Relaxed point defects in CsRb2 (Fd-3m)

Each is one defect in a periodic cell, named by the atoms that it adds and removes. Nearby atoms may have rearranged, and its site needn't be the most stable one. Unless it was free, the lattice is the bulk crystal's, which may come from another functional.

Cu in place of one Cs atom (Cs15CuRb32, net moment 0.1 μB), relaxed in r2SCAN:
48
Lattice="-13.7122 13.7122 0 -13.7122 0 -13.7122 27.4245 -27.4245 27.4245" pbc="T T T"
Cs -15.635 5.054 -8.469
Cs -8.563 -1.824 -8.435
Rb -17.115 10.239 -6.829
Rb -9.889 0.384 -3.776
Rb -13.517 3.453 -3.598
Rb -6.842 -3.558 -3.365
Rb -17.053 6.815 -3.39
Cs -8.383 5.162 -1.677
Cs -15.199 11.92 -1.72
Rb -3.492 3.27 -0.163
Rb -13.441 6.793 -0.108
Rb -6.842 -0.353 0.094
Cs -4.814 -5.287 1.628
Cs -12.012 1.574 1.595
Rb 0.149 -3.522 3.372
Rb -3.211 0.014 3.374
Rb -6.828 3.267 3.4
Rb -10.162 6.747 3.399
Cs -1.723 -8.815 4.961
Cs 5.265 -15.376 5.266
Rb -3.526 -3.635 6.649
Rb 3.451 -10.385 6.856
Rb 0.04 -0.19 6.917
Rb 6.852 -6.998 6.959
Cs 1.723 -5.276 8.477
Cs -5.098 1.691 8.54
Rb 0.043 -10.406 10.237
Rb 7.05 -17.123 10.367
Rb 3.697 -13.621 10.511
Rb -3.034 -6.744 10.488
Cs -1.718 -1.673 11.865
Cs 4.907 -8.652 12.411
Rb 3.008 -3.38 13.243
Rb 10.215 -10.476 13.506
Rb 3.91 -16.893 13.98
Rb 14.21 -21.422 14.406
Rb 1.644 -12.302 15.303
Cs 8.74 -19.089 15.479
Cu 3.348 -9.311 15.823
Rb 6.456 -10.684 16.644
Rb 10.098 -13.919 16.878
Rb 4.2 -6.231 17.01
Rb 13.698 -17.378 17.084
Rb 16.63 -23.735 19.41
Rb 13.83 -13.851 20.46
Rb 20.723 -21.104 20.784
Cs 8.789 -12.156 22.175
Cs 15.674 -18.833 22.299

Cu in place of one Rb atom (Cs16CuRb31, net moment 0.5 μB), relaxed in r2SCAN:
48
Lattice="-13.7122 13.7122 0 -13.7122 0 -13.7122 27.4245 -27.4245 27.4245" pbc="T T T"
Cs -15.25 5.121 -8.568
Cs -22.294 12.171 -8.599
Rb -17.3 10.152 -7.043
Rb -13.702 0.035 -6.839
Rb -3.529 -7.01 -3.475
Rb -10.229 0.065 -3.509
Rb -13.585 3.464 -3.455
Rb -6.879 -3.477 -3.375
Cs -1.66 -1.661 -1.614
Cs -8.695 5.019 -1.13
Rb -0.05 -6.853 0.052
Rb -6.89 0.046 0.07
Cs -5.03 -5.063 1.465
Cs 1.612 -12.04 1.667
Rb 3.467 -6.704 3.533
Rb 0.021 -3.356 3.469
Rb -3.379 0.013 3.457
Rb -6.66 3.574 3.598
Cs 5.017 -14.913 5.016
Cs -1.499 -8.639 5.05
Rb -4.164 -4.134 6.264
Cu -6.561 -6.88 6.599
Rb 3.372 -10.218 6.888
Rb 6.734 -6.847 6.978
Cs 1.532 -5.104 8.583
Cs -5.108 1.546 8.587
Rb 6.076 -18.207 9.213
Rb -4.284 -7.583 9.36
Rb 3.519 -13.779 10.227
Rb -0.006 -10.262 10.303
Cs -1.851 -1.887 11.818
Cs 5.137 -8.605 12.181
Rb 10.291 -23.928 13.645
Rb 6.846 -13.745 13.704
Rb 10.25 -10.352 13.695
Rb 0.012 -6.851 13.707
Rb 3.427 -3.451 13.731
Cs 8.576 -18.829 15.261
Cs 1.904 -11.821 15.571
Rb 13.801 -17.206 17.15
Rb 10.262 -13.727 17.092
Rb 7.433 -9.593 17.861
Rb 4.41 -6.095 18.036
Rb 13.643 -13.742 20.608
Rb 18.215 -22.938 21.358
Cs 14.849 -18.725 22.416
Cs 8.699 -12.474 22.408
Rb 17.175 -17.174 27.304
